Relaxed structures from a DFT study of these cases:
- an O vacancy with added 2 H near the interface of amorphous HfO2 on amorphous InGa3Zn2O8
- an O vacancy near the interface of amorphous HfO2 on amorphous InGa3Zn2O8

They can include metastable forms and reference structures, such as a clean host or a free molecule. Learned potentials proposed many of the starting structures, and made any amorphous part.

A periodic cell (Ga30H2Hf40In10O159Zn20, charge +1, net moment 1 μB), relaxed in r2SCAN:
261
Lattice="11 0 0 0 11 0 0 0 25.96" pbc="T T T"
Ga 0.862 4.854 0.192
O 0.628 1.335 0.352
Ga 1.819 9.352 0.53
O 4.285 10.989 0.639
O 4.522 5.741 0.7
O 0.582 8.012 0.778
O 10.267 5.828 0.943
O 3.461 8.459 0.889
Zn 4.766 1.89 0.974
In 9.731 2.436 1.071
O 7.684 9.969 1.314
Zn 7.275 0.855 1.717
O 1.833 5.501 1.677
O 7.181 5.865 1.692
Zn 7.084 7.969 1.771
In 9.778 9.827 1.821
O 1.024 10.354 1.907
Ga 1.396 1.287 2.11
O 6.222 2.608 2.12
Zn 5.728 4.565 2.077
Ga 4.503 9.767 2.075
O 3.152 2.019 2.155
Ga 0.509 6.772 2.264
O 9.051 7.791 2.294
O 0.586 3.03 2.363
In 3.468 6.761 2.438
O 9.331 0.864 2.458
O 8.886 3.711 2.528
Ga 8.9 5.591 2.5
Zn 2.631 3.831 2.682
O 5.234 8.066 2.83
O 5.762 0.045 2.982
O 1.706 7.852 3.153
O 4.247 4.887 3.35
O 3.334 10.154 3.45
Zn 7.564 2.832 3.609
O 10.589 5.79 3.551
Zn 4.047 0.998 3.676
Ga 1.497 9.661 3.711
Ga 0.17 4.061 3.875
O 1.172 0.745 4.041
O 10.315 9.629 3.98
O 8.17 6.041 4.252
In 10.083 0.785 4.49
In 9.065 7.934 4.46
Ga 6.737 10.62 4.463
O 1.905 4.255 4.554
Ga 5.453 7.85 4.681
O 7.103 8.853 4.671
O 3.482 6.883 4.845
O 8.015 0.941 4.933
O 10.223 2.951 5.005
O 6.611 3.524 5.081
Ga 3.481 5.03 5.139
O 3.697 1.936 5.255
Ga 7.22 5.162 5.506
O 1.638 9.336 5.588
O 5.893 6.399 5.691
O 5.892 0.167 6.013
In 1.921 1.2 6.003
Zn 5.074 2.87 6.14
Ga 2.761 8.015 6.083
O 4.579 8.655 6.342
O 9.718 7.885 6.446
O 10.814 0.303 6.547
Zn 0.008 9.301 6.639
Ga 7.46 1.056 6.763
Ga 10.448 3.34 6.776
O 4.083 4.501 6.829
Ga 4.749 10.328 7.142
O 10.544 5.104 7.249
O 7.94 5.156 7.238
O 1.077 2.641 7.288
O 3.058 0.009 7.423
Zn 5.654 7.2 7.375
O 6.298 2.273 7.563
O 9.092 2.261 7.562
Ga 9.17 6.537 7.558
O 2.041 7.397 7.67
O 8.31 10.693 7.811
Ga 9.933 0.575 8.203
Zn 1.001 5.796 8.153
O 7.387 7.561 8.298
In 7.691 3.563 8.615
Ga 4.207 4.635 8.745
O 0.377 9.795 8.663
O 5.767 10.29 8.682
O 4.554 6.62 8.867
Ga 7.462 9.354 8.854
Ga 2.188 10.329 8.899
Zn 1.748 2.63 9.013
Zn 5.41 1.541 9.165
O 3.758 2.859 9.175
O 10.195 6.852 9.187
Ga 2.857 7.368 9.395
O 6.043 4.59 9.613
O 2.37 5.445 9.56
O 3.442 9.153 9.596
O 1.927 0.771 9.977
O 9.859 0.918 10.05
Ga 10.747 8.624 9.987
O 7.136 2.037 10.06
In 6.326 6.62 10.128
O 8.953 9.156 10.204
O 8.899 4.081 10.406
O 6.472 8.753 10.546
Ga 9.559 5.79 10.587
O 1.361 7.81 10.582
Ga 4.882 9.873 10.629
O 1.075 3.16 10.743
O 4.816 0.696 10.778
Ga 8.273 0.981 11.017
Zn 0.457 0.422 11.121
H 8.211 6.544 11.066
In 3.284 1.982 11.226
Ga 1.814 4.813 11.335
Zn 7.141 3.479 11.455
O 3.484 4.023 11.716
O 10.97 5.394 11.688
O 5.142 6.648 11.84
Ga 7.918 9 11.752
O 0.124 9.595 11.898
In 10.231 3.158 12.027
O 7.61 10.735 12.241
Ga 1.287 8.097 12.445
O 4.608 9.385 12.389
O 8.284 2.136 12.505
Ga 4.698 5.052 12.521
O 10.926 1.289 12.781
O 2.135 6.351 12.839
O 6.247 4.157 12.93
O 2.763 0.939 12.952
H 9.83 7.68 12.984
O 7.771 7.839 13.136
Zn 5.734 8.009 13.151
O 1.229 3.711 13.35
O 10.683 7.485 13.396
Zn 10.401 10.445 13.49
Zn 3.54 10.257 13.626
O 9.661 4.291 13.772
Hf 0.309 5.492 13.871
Hf 7.35 0.886 14.104
Hf 1.462 1.897 14.12
O 2.151 8.654 14.055
O 4.346 5.26 14.389
O 5.641 2.083 14.692
Zn 8.403 6.811 14.726
Hf 3.22 6.954 14.732
O 8.906 10.738 14.685
O 4.998 7.948 14.933
Hf 5.854 4.08 15.003
O 0.578 10.958 15.091
O 6.112 10.663 15.263
O 8.339 2.175 15.359
O 7.455 5.178 15.449
O 1.692 5.697 15.379
O 2.871 2.381 15.536
O 3.351 10.566 15.532
O 0.085 2.415 15.613
O 10.117 5.943 15.59
Hf 9.316 3.983 15.836
Hf 9.87 0.879 16.1
Hf 4.566 1.048 16.125
O 7.895 7.951 16.161
Hf 1.586 9.521 16.158
Hf 6.134 8.937 16.47
O 2.72 7.727 16.594
O 0.013 8.163 16.685
O 5.516 4.003 16.982
O 0.015 4.188 17.122
Hf 0.728 6.288 17.105
Hf 1.813 3.064 17.177
O 5.459 7.226 17.549
O 10.132 10.434 17.485
O 5.929 1.242 17.599
O 8.46 4.347 17.629
Hf 9.145 8.547 17.721
Hf 6.857 5.69 17.818
O 9.485 1.902 17.862
O 3.506 1.977 17.91
O 7.502 9.768 17.886
O 2.164 10.152 17.881
O 2.238 4.883 18.023
O 4.939 9.752 17.973
O 1.022 1.779 18.477
Hf 3.678 8.116 18.462
O 8.248 6.91 18.662
Hf 5.295 2.902 18.788
Hf 10.033 3.707 18.923
O 10.751 5.825 18.9
O 1.649 7.551 18.96
Hf 10.075 0.472 19.24
Hf 6.412 10.994 19.239
Hf 2.683 0.548 19.326
O 6.062 4.843 19.397
O 10.138 8.499 19.521
O 3.829 6.519 19.711
O 6.925 2.145 19.774
Hf 1.779 5.665 19.936
O 4.634 0.971 19.986
O 3.228 9.47 20.093
O 8.373 10.857 20.12
O 8.803 4.586 20.216
O 0.774 10.844 20.166
O 0.724 3.928 20.277
O 9.851 2.139 20.448
O 4.218 3.481 20.427
Hf 9.466 6.552 20.439
Hf 0.964 8.823 20.525
O 6.148 9.792 20.939
O 2.357 1.677 21.099
Hf 4.737 5.356 21.204
Hf 7.62 3.28 21.298
O 0.415 6.833 21.252
O 8.056 7.726 21.297
Hf 0.545 2.333 21.543
O 2.645 5.597 21.752
Hf 8.119 9.664 21.81
Hf 4.366 9.073 21.867
O 10.293 9.505 21.92
Hf 4.21 2.045 22
O 6.642 4.923 21.969
O 5.309 7.214 22.015
O 2.284 8.458 22.148
O 9.151 5.731 22.425
O 6.232 2.159 22.481
O 4.205 10.992 22.5
O 8.706 2.848 22.939
O 4.249 4.001 22.898
Hf 7.254 6.699 22.933
O 0.471 3.522 23.115
Hf 1.626 6.779 23.087
O 0.437 0.961 23.207
O 7.25 8.717 23.493
O 8.692 10.786 23.487
Hf 10.682 10.172 23.747
Hf 9.633 4.434 23.894
O 0.301 8.209 23.946
O 3.163 1.739 24.002
O 4.293 8.948 23.998
Hf 7.103 2.204 24.4
O 5.809 5.978 24.442
O 3.112 6.384 24.387
O 0.315 5.806 24.515
Hf 3.916 10.883 24.544
O 6.064 0.317 24.653
Hf 1.263 2.209 24.654
O 8.51 6.504 24.698
Hf 4.144 4.497 24.797
O 1.911 10.289 24.922
O 8.026 3.915 25.081
Hf 7.503 9.988 25.153
Hf 4.651 7.473 25.34
O 5.418 3.003 25.383
Hf 10.186 7.373 25.402
O 10.669 3.505 25.509
O 2.328 3.84 25.464
O 9.612 9.424 25.51
Zn 7.187 5.481 25.799
O 8.201 1.256 25.862
O 6.312 8.391 25.939

A periodic cell (Ga30H2Hf40In10O159Zn20), relaxed in r2SCAN:
261
Lattice="11 0 0 0 11 0 0 0 25.96" pbc="T T T"
O 6.304 8.376 0.004
Ga 0.865 4.846 0.194
O 0.642 1.336 0.369
Ga 1.822 9.349 0.549
O 4.521 5.735 0.716
O 4.289 10.979 0.652
O 0.566 8.023 0.788
O 10.271 5.825 0.945
O 3.462 8.45 0.91
Zn 4.768 1.881 0.986
In 9.741 2.433 1.09
O 7.689 9.963 1.323
Zn 7.281 0.852 1.722
O 1.838 5.5 1.679
O 7.183 5.862 1.705
Zn 7.082 7.967 1.803
In 9.783 9.819 1.831
O 1.03 10.356 1.922
Ga 1.404 1.285 2.132
O 6.222 2.605 2.13
Zn 5.726 4.566 2.092
Ga 4.507 9.762 2.094
O 3.159 2.019 2.175
Ga 0.506 6.765 2.263
O 9.053 7.783 2.32
O 0.59 3.026 2.379
O 9.342 0.86 2.468
O 8.876 3.706 2.536
Ga 8.894 5.587 2.53
In 3.47 6.763 2.475
Zn 2.646 3.835 2.7
O 5.235 8.066 2.872
O 5.767 0.042 2.993
O 1.697 7.851 3.154
O 4.254 4.894 3.371
O 3.329 10.156 3.456
Zn 7.561 2.833 3.629
O 10.588 5.779 3.551
Zn 4.046 0.991 3.704
Ga 1.492 9.654 3.735
Ga 0.189 4.061 3.895
O 10.323 9.64 3.975
O 1.178 0.744 4.062
O 8.165 6.042 4.279
In 10.093 0.79 4.513
In 9.094 7.929 4.485
Ga 6.748 10.62 4.474
O 1.922 4.27 4.557
Ga 5.473 7.851 4.735
O 7.126 8.855 4.663
O 8.014 0.966 4.914
O 3.47 6.891 4.863
O 10.244 2.958 5.023
O 6.6 3.537 5.086
Ga 3.49 5.046 5.176
O 3.688 1.916 5.285
Ga 7.219 5.165 5.548
O 1.658 9.334 5.603
O 5.872 6.383 5.726
O 5.89 0.182 6.002
In 1.924 1.156 6.045
Ga 2.787 8.02 6.132
Zn 5.063 2.871 6.166
O 9.854 7.837 6.402
O 4.607 8.649 6.361
O 10.831 0.295 6.561
Zn 0.052 9.293 6.714
Ga 7.461 1.098 6.752
Ga 10.479 3.389 6.796
O 4.08 4.487 6.846
Ga 4.771 10.323 7.153
O 1.073 2.607 7.299
O 10.548 5.132 7.282
O 7.927 5.18 7.278
O 3.066 10.966 7.442
O 9.111 2.306 7.548
Zn 5.728 7.151 7.468
O 6.317 2.301 7.56
Ga 9.12 6.624 7.593
O 2.106 7.402 7.721
O 8.331 10.754 7.742
O 7.499 7.734 8.022
Ga 9.928 0.626 8.202
Zn 0.903 5.914 8.298
In 7.726 3.571 8.666
O 0.427 9.768 8.683
O 5.802 10.353 8.671
Ga 4.233 4.598 8.786
Ga 7.492 9.398 8.816
O 4.657 6.549 8.941
Ga 2.224 10.273 8.944
Zn 1.746 2.618 9.023
Zn 5.467 1.531 9.18
O 3.735 2.81 9.154
O 10.183 6.895 9.187
Ga 2.96 7.331 9.441
O 5.977 4.395 9.643
O 2.372 5.447 9.586
O 3.529 9.129 9.586
O 1.973 0.744 9.99
O 9.937 0.995 10.034
O 7.235 1.914 10.019
Ga 10.721 8.62 10.029
O 8.963 9.377 10.079
In 6.554 6.429 10.32
O 8.86 4.095 10.482
O 6.53 8.741 10.502
O 1.408 7.836 10.581
Ga 4.969 9.851 10.629
O 1.04 3.152 10.723
Ga 9.282 5.978 10.685
O 4.884 0.689 10.811
Ga 8.344 0.863 11.021
Zn 0.496 0.444 11.139
In 3.329 1.958 11.209
Ga 1.759 4.803 11.332
Zn 7.097 3.375 11.435
H 9.454 7.569 11.524
O 3.44 3.988 11.706
O 10.894 5.399 11.684
Ga 8.044 8.83 11.689
O 5.034 6.637 11.803
O 0.164 9.615 11.888
In 10.187 3.182 11.954
O 7.819 10.593 12.279
Ga 1.318 8.086 12.442
O 4.608 9.399 12.379
O 8.218 2.056 12.508
Ga 4.646 5.037 12.498
H 10.056 7.575 12.735
O 10.88 1.307 12.782
O 2.14 6.324 12.832
O 2.741 0.927 12.929
O 6.195 4.122 12.893
Zn 5.675 7.987 13.121
O 7.616 7.793 13.163
O 1.231 3.716 13.331
O 10.729 7.523 13.459
Zn 10.361 10.411 13.464
Zn 3.53 10.257 13.611
O 9.655 4.239 13.773
Hf 0.276 5.488 13.835
Hf 7.389 0.825 14.087
Hf 1.44 1.908 14.079
O 2.183 8.643 14.053
O 4.331 5.222 14.386
O 5.668 2.045 14.674
Zn 8.388 6.826 14.666
Hf 3.211 6.913 14.719
O 8.918 10.681 14.738
O 4.968 7.922 14.943
Hf 5.853 4.048 14.962
O 0.574 10.924 15.075
O 6.106 10.628 15.263
O 8.369 2.13 15.351
O 7.451 5.142 15.431
O 1.667 5.672 15.362
O 2.875 2.357 15.51
O 3.355 10.55 15.527
O 0.128 2.385 15.636
O 10.092 5.928 15.576
Hf 9.299 3.969 15.816
Hf 9.893 0.852 16.103
Hf 4.574 1.032 16.098
Hf 1.594 9.498 16.128
O 7.866 7.873 16.188
Hf 6.121 8.902 16.448
O 2.697 7.688 16.593
O 0.002 8.146 16.681
O 5.516 3.974 16.959
Hf 1.8 3.036 17.144
O 10.996 4.171 17.113
Hf 0.708 6.265 17.074
O 5.436 7.2 17.55
O 10.124 10.409 17.499
O 5.924 1.221 17.595
O 8.45 4.323 17.63
Hf 9.134 8.52 17.711
Hf 6.853 5.676 17.781
O 9.484 1.876 17.872
O 3.501 1.961 17.895
O 7.497 9.743 17.876
O 2.168 10.122 17.868
O 2.218 4.858 18.013
O 4.94 9.723 17.975
Hf 3.666 8.098 18.446
O 1.024 1.76 18.471
O 8.238 6.884 18.672
Hf 5.291 2.888 18.764
Hf 10.023 3.686 18.91
O 10.745 5.807 18.898
O 1.638 7.538 18.967
Hf 10.057 0.446 19.244
Hf 6.396 10.964 19.219
Hf 2.672 0.53 19.303
O 6.05 4.834 19.372
O 10.124 8.477 19.522
O 3.814 6.498 19.701
O 6.913 2.132 19.772
Hf 1.766 5.645 19.916
O 4.622 0.947 19.98
O 3.221 9.449 20.094
O 8.352 10.836 20.122
O 8.802 4.562 20.222
O 0.768 10.822 20.159
O 0.714 3.909 20.282
O 4.221 3.459 20.42
Hf 9.455 6.533 20.43
O 9.844 2.116 20.454
Hf 0.957 8.801 20.515
O 6.135 9.769 20.939
O 2.351 1.655 21.098
Hf 4.73 5.339 21.18
Hf 7.614 3.259 21.292
O 0.403 6.817 21.256
O 8.05 7.709 21.306
Hf 0.542 2.317 21.538
O 2.636 5.579 21.742
Hf 8.099 9.647 21.81
Hf 4.356 9.057 21.864
O 10.274 9.497 21.919
Hf 4.207 2.024 21.986
O 6.633 4.907 21.957
O 5.297 7.194 22.013
O 2.277 8.444 22.15
O 9.137 5.712 22.433
O 6.226 2.141 22.488
O 4.203 10.975 22.507
O 8.7 2.828 22.942
O 4.242 3.982 22.894
Hf 7.241 6.68 22.933
O 0.464 3.501 23.119
Hf 1.624 6.763 23.077
O 0.431 0.943 23.217
O 7.228 8.701 23.498
O 8.674 10.77 23.492
Hf 10.664 10.158 23.742
Hf 9.633 4.414 23.889
O 0.298 8.199 23.944
O 3.16 1.722 24.006
O 4.29 8.932 24.008
Hf 7.102 2.193 24.404
O 3.109 6.37 24.39
O 0.313 5.794 24.513
O 5.803 5.965 24.45
Hf 3.917 10.869 24.551
O 6.066 0.304 24.668
Hf 1.264 2.193 24.659
O 8.501 6.516 24.706
Hf 4.144 4.484 24.788
O 1.92 10.28 24.941
O 8.014 3.919 25.069
Hf 7.496 9.963 25.159
O 5.414 2.991 25.389
Hf 10.188 7.361 25.4
Hf 4.642 7.457 25.355
O 10.666 3.497 25.518
O 2.327 3.83 25.463
O 9.603 9.413 25.512
Zn 7.191 5.484 25.81
O 8.204 1.264 25.877

A periodic cell (Ga30H2Hf40In10O159Zn20, charge +4), relaxed in r2SCAN:
261
Lattice="11 0 0 0 11 0 0 0 25.96" pbc="T T T"
Ga 0.847 4.904 0.153
O 0.583 1.425 0.498
Ga 1.794 9.362 0.531
O 4.371 10.942 0.639
O 4.496 5.721 0.795
O 0.525 8.051 0.818
Zn 4.795 1.855 0.895
O 3.419 8.45 0.926
In 9.646 2.396 1.001
O 10.237 5.829 0.96
O 7.66 9.941 1.325
O 1.801 5.587 1.64
Zn 7.228 0.808 1.712
O 7.185 5.802 1.683
Zn 7.097 7.915 1.713
In 9.766 9.815 1.809
O 0.997 10.352 1.925
Zn 5.656 4.553 2.039
O 3.185 1.962 2.085
O 6.17 2.611 2.124
Ga 4.523 9.762 2.084
Ga 1.402 1.31 2.186
Zn 2.658 3.843 2.261
Ga 0.458 6.802 2.271
O 9.061 7.804 2.263
Ga 8.912 5.479 2.449
O 9.338 0.832 2.466
O 8.928 3.611 2.548
In 3.437 6.784 2.458
O 0.829 3.134 2.648
O 5.259 8.062 2.815
O 5.781 0.052 3.031
O 1.663 7.832 3.248
O 4.025 4.761 3.373
O 3.347 10.18 3.45
Zn 4.089 1.063 3.643
Zn 7.509 2.814 3.57
O 10.571 5.795 3.575
Ga 1.518 9.669 3.667
O 1.139 0.707 4.047
Ga 0.264 4.149 4.074
O 10.306 9.564 4.093
O 8.135 5.962 4.172
In 9.042 7.83 4.386
In 10.06 0.822 4.468
Ga 6.768 10.608 4.489
Ga 5.517 7.823 4.642
O 7.142 8.841 4.71
O 3.584 6.889 4.798
O 8.021 0.944 4.961
O 10.29 2.982 5.142
O 6.548 3.487 5.051
O 3.618 1.957 5.244
Ga 3.471 5.022 5.156
O 1.615 4.758 5.309
Ga 7.25 5.081 5.465
O 1.706 9.457 5.597
O 5.989 6.387 5.675
O 5.926 0.168 6.044
In 1.949 0.946 5.984
Ga 2.786 8.055 5.971
Zn 5.043 2.825 6.149
O 4.583 8.659 6.269
Zn 10.865 9.255 6.252
O 9.804 7.646 6.381
O 10.661 0.164 6.47
Ga 7.521 1.037 6.797
O 4.109 4.515 6.85
Ga 10.526 3.084 6.942
Zn 1.138 5.637 6.965
O 8.142 5.026 7.122
Ga 4.769 10.292 7.107
Zn 5.46 7.114 7.292
O 1.044 2.16 7.42
O 3.139 0.025 7.493
O 2.014 7.255 7.476
O 9.074 2.11 7.644
O 6.33 2.267 7.553
Ga 8.866 6.652 7.58
O 10.824 4.639 7.918
O 8.292 10.597 7.868
Ga 9.994 0.399 8.223
O 7.281 7.524 8.214
In 7.704 3.557 8.631
O 0.407 9.968 8.728
O 5.698 10.115 8.667
Ga 4.13 4.668 8.78
O 4.451 6.683 8.81
Ga 7.386 9.296 8.806
Zn 1.878 2.647 9.017
Ga 2.228 10.425 8.965
Zn 5.43 1.563 9.121
O 3.822 2.858 9.211
O 9.778 6.536 9.204
Ga 2.616 7.269 9.317
O 6.034 4.645 9.513
O 3.302 9.068 9.6
O 2.491 5.412 9.697
Ga 10.534 4.858 9.83
H 9.387 7.165 9.843
O 9.814 0.703 10.091
O 2.033 0.863 10.085
O 7.101 2.075 10.103
In 6.144 6.63 10.058
O 9.038 8.809 10.203
Ga 10.873 9.016 10.228
O 0.738 3.385 10.414
O 8.91 4.046 10.376
O 1.179 7.757 10.549
O 6.527 8.686 10.508
Ga 4.832 9.761 10.541
O 4.917 0.584 10.671
Ga 8.254 1.006 11.031
Zn 0.5 0.677 11.155
In 3.525 1.893 11.297
Zn 7.181 3.518 11.502
Ga 1.839 4.784 11.456
O 0 5.403 11.615
Ga 7.967 8.983 11.699
O 3.487 3.903 11.774
O 5.165 6.586 11.849
O 0.279 9.734 11.93
In 10.136 3.232 12.159
O 7.724 10.677 12.237
O 4.605 9.371 12.317
O 8.256 2.121 12.534
Ga 1.215 8.027 12.486
Ga 4.683 4.999 12.557
O 10.928 1.387 12.817
O 2.172 6.337 12.816
O 2.801 0.909 12.948
H 7.917 6.874 12.934
O 6.258 4.165 12.96
O 7.673 7.801 13.067
O 1.224 3.72 13.222
Zn 5.603 7.98 13.154
O 10.649 7.487 13.422
Zn 10.462 10.519 13.498
Zn 3.522 10.193 13.61
O 9.629 4.336 13.828
Hf 0.257 5.552 13.839
O 2.177 8.634 14.032
Hf 1.556 1.953 14.126
Hf 7.414 0.887 14.176
O 4.326 5.257 14.386
O 5.719 2.071 14.734
Hf 3.194 6.931 14.748
O 8.98 10.726 14.715
O 4.972 7.953 14.934
Zn 9.507 7.741 14.954
Hf 5.804 4.069 15.084
O 0.635 10.953 15.061
O 1.666 5.675 15.348
O 6.16 10.638 15.254
O 8.448 2.175 15.375
O 2.983 2.441 15.495
O 3.367 10.56 15.506
O 7.378 5.108 15.626
O 0.292 2.375 15.678
O 10.157 5.953 15.652
Hf 9.199 4.111 15.883
Hf 9.964 0.916 16.134
Hf 4.595 1.017 16.144
O 8.034 8.094 16.058
Hf 1.627 9.53 16.146
Hf 6.175 8.905 16.45
O 2.703 7.708 16.599
O 10.969 8.171 16.585
O 5.409 3.986 17.036
O 10.995 4.18 17.129
Hf 0.739 6.256 17.12
Hf 1.826 3.059 17.159
O 5.508 7.214 17.526
O 10.127 10.436 17.503
O 5.951 1.234 17.611
O 8.458 4.308 17.742
Hf 6.855 5.639 17.837
Hf 9.115 8.574 17.803
O 3.501 1.92 17.88
O 9.527 1.894 17.888
O 7.462 9.715 17.946
O 4.923 9.753 17.9
O 2.154 10.157 17.876
O 2.223 4.885 18.016
O 1.045 1.817 18.518
Hf 3.698 8.11 18.453
O 8.247 6.894 18.648
Hf 5.269 2.874 18.815
O 10.769 5.819 18.925
Hf 10.079 3.693 18.95
O 1.658 7.548 18.956
Hf 10.076 0.471 19.271
Hf 2.666 0.551 19.325
Hf 6.405 10.993 19.252
O 6.089 4.78 19.448
O 10.155 8.482 19.546
O 3.855 6.504 19.689
O 6.915 2.118 19.791
Hf 1.794 5.66 19.947
O 4.616 0.973 19.994
O 3.247 9.447 20.085
O 8.366 10.841 20.119
O 0.781 10.82 20.165
O 0.747 3.938 20.342
O 8.852 4.577 20.275
O 4.166 3.481 20.428
O 9.878 2.127 20.477
Hf 9.476 6.543 20.464
Hf 0.983 8.813 20.522
O 6.131 9.788 20.945
O 2.341 1.642 21.137
Hf 4.742 5.354 21.2
Hf 7.601 3.298 21.275
O 0.423 6.833 21.275
O 8.043 7.715 21.304
Hf 0.555 2.342 21.587
O 2.668 5.643 21.764
Hf 8.093 9.659 21.809
Hf 4.359 9.068 21.871
O 10.265 9.508 21.927
Hf 4.194 2.039 21.996
O 6.633 4.928 22.005
O 5.292 7.21 22.04
O 2.277 8.482 22.163
O 6.216 2.17 22.48
O 9.154 5.758 22.472
O 4.194 10.987 22.518
O 8.701 2.855 22.921
O 4.219 3.989 22.892
Hf 7.24 6.705 22.945
Hf 1.625 6.804 23.092
O 0.509 3.515 23.186
O 0.407 0.975 23.274
O 7.215 8.723 23.493
O 8.65 10.801 23.489
Hf 10.634 10.181 23.737
Hf 9.645 4.411 23.882
O 3.166 1.76 24.047
O 0.314 8.24 23.987
O 4.247 8.933 24.029
Hf 7.108 2.188 24.361
O 3.077 6.348 24.436
O 0.294 5.828 24.518
O 5.76 5.947 24.484
Hf 3.921 10.883 24.546
O 6.057 0.328 24.635
Hf 1.268 2.182 24.721
O 8.464 6.537 24.735
Hf 4.131 4.474 24.771
O 1.9 10.388 24.991
O 8.068 3.873 25.108
Hf 7.471 9.973 25.148
O 5.443 3.016 25.371
Hf 10.154 7.386 25.401
Hf 4.61 7.46 25.357
O 10.676 3.519 25.544
O 9.576 9.434 25.507
O 2.341 3.817 25.59
Zn 7.176 5.431 25.779
O 8.162 1.227 25.884
O 6.278 8.373 25.937
